Relaxed crystal structures

RbScBr3 (P63/mmc), relaxed in r2SCAN+rVV10:
{"group": "P6_3/mmc", "cell": {"a": 7.618, "c": 6.073}, "sites": [["Rb", "2c", "1/3", "2/3", 0.25], ["Sc", "2a", 0, 0, 0], ["Br", "6h", 0.8285, 0.657, 0.25]]}

RbNiCl3 (P63/mmc), relaxed in r2SCAN+rVV10:
{"group": "P6_3/mmc", "cell": {"a": 6.884, "c": 5.836}, "sites": [["Rb", "2c", "1/3", "2/3", 0.25], ["Ni", "2a", 0, 0, 0], ["Cl", "6h", 0.8407, 0.6814, 0.25]]}

RbPtHg3 (P63/mmc), relaxed in r2SCAN+rVV10:
{"group": "P6_3/mmc", "cell": {"a": 7.109, "c": 5.926}, "sites": [["Rb", "2c", "1/3", "2/3", 0.25], ["Pt", "2a", 0, 0, 0], ["Hg", "6h", 0.8101, 0.6202, 0.25]]}

RbRhHg3 (P63/mmc), relaxed in r2SCAN+rVV10:
{"group": "P6_3/mmc", "cell": {"a": 6.947, "c": 6.109}, "sites": [["Rb", "2c", "1/3", "2/3", 0.25], ["Rh", "2a", 0, 0, 0], ["Hg", "6h", 0.814, 0.628, 0.25]]}

RbPdHg3 (P63/mmc), relaxed in r2SCAN+rVV10:
{"group": "P6_3/mmc", "cell": {"a": 7.115, "c": 6.003}, "sites": [["Rb", "2c", "1/3", "2/3", 0.25], ["Pd", "2a", 0, 0, 0], ["Hg", "6h", 0.8118, 0.6236, 0.25]]}

RbRhTe3 (P63/mmc), relaxed in r2SCAN+rVV10:
{"group": "P6_3/mmc", "cell": {"a": 7.133, "c": 7.045}, "sites": [["Rb", "2c", "1/3", "2/3", 0.25], ["Rh", "2a", 0, 0, 0], ["Te", "6h", 0.8367, 0.6734, 0.25]]}

RbRhPb3 (P63/mmc), relaxed in r2SCAN+rVV10:
{"group": "P6_3/mmc", "cell": {"a": 7.53, "c": 5.906}, "sites": [["Rb", "2c", "1/3", "2/3", 0.25], ["Rh", "2a", 0, 0, 0], ["Pb", "6h", 0.8239, 0.6478, 0.25]]}

RbRhSn3 (P63/mmc), relaxed in r2SCAN+rVV10:
{"group": "P6_3/mmc", "cell": {"a": 6.991, "c": 6.009}, "sites": [["Rb", "2c", "1/3", "2/3", 0.25], ["Rh", "2a", 0, 0, 0], ["Sn", "6h", 0.8164, 0.6328, 0.25]]}

RbPtPb3 (P63/mmc), relaxed in r2SCAN+rVV10:
{"group": "P6_3/mmc", "cell": {"a": 7.571, "c": 6.127}, "sites": [["Rb", "2c", "1/3", "2/3", 0.25], ["Pt", "2a", 0, 0, 0], ["Pb", "6h", 0.8229, 0.6458, 0.25]]}

RbIrPb3 (P63/mmc), relaxed in r2SCAN+rVV10:
{"group": "P6_3/mmc", "cell": {"a": 7.602, "c": 5.908}, "sites": [["Rb", "2c", "1/3", "2/3", 0.25], ["Ir", "2a", 0, 0, 0], ["Pb", "6h", 0.8243, 0.6486, 0.25]]}

RbCoSn3 (P63/mmc), relaxed in r2SCAN+rVV10:
{"group": "P6_3/mmc", "cell": {"a": 9.074, "c": 4.652}, "sites": [["Rb", "2c", "1/3", "2/3", 0.25], ["Co", "2a", 0, 0, 0], ["Sn", "6h", 0.8553, 0.7106, 0.25]]}

RbPdSn3 (P63/mmc), relaxed in r2SCAN+rVV10:
{"group": "P6_3/mmc", "cell": {"a": 6.955, "c": 6.327}, "sites": [["Rb", "2c", "1/3", "2/3", 0.25], ["Pd", "2a", 0, 0, 0], ["Sn", "6h", 0.8152, 0.6304, 0.25]]}

RbTiCl3 (P-6m2), relaxed in r2SCAN+rVV10:
{"group": "P-6m2", "cell": {"a": 7.16, "c": 5.579}, "sites": [["Rb", "1a", 0, 0, 0], ["Rb", "1d", "1/3", "2/3", 0.5], ["Ti", "2i", "2/3", "1/3", 0.2223], ["Cl", "3j", 0.4949, 0.5051, 0], ["Cl", "3k", 0.8294, 0.1706, 0.5]]}
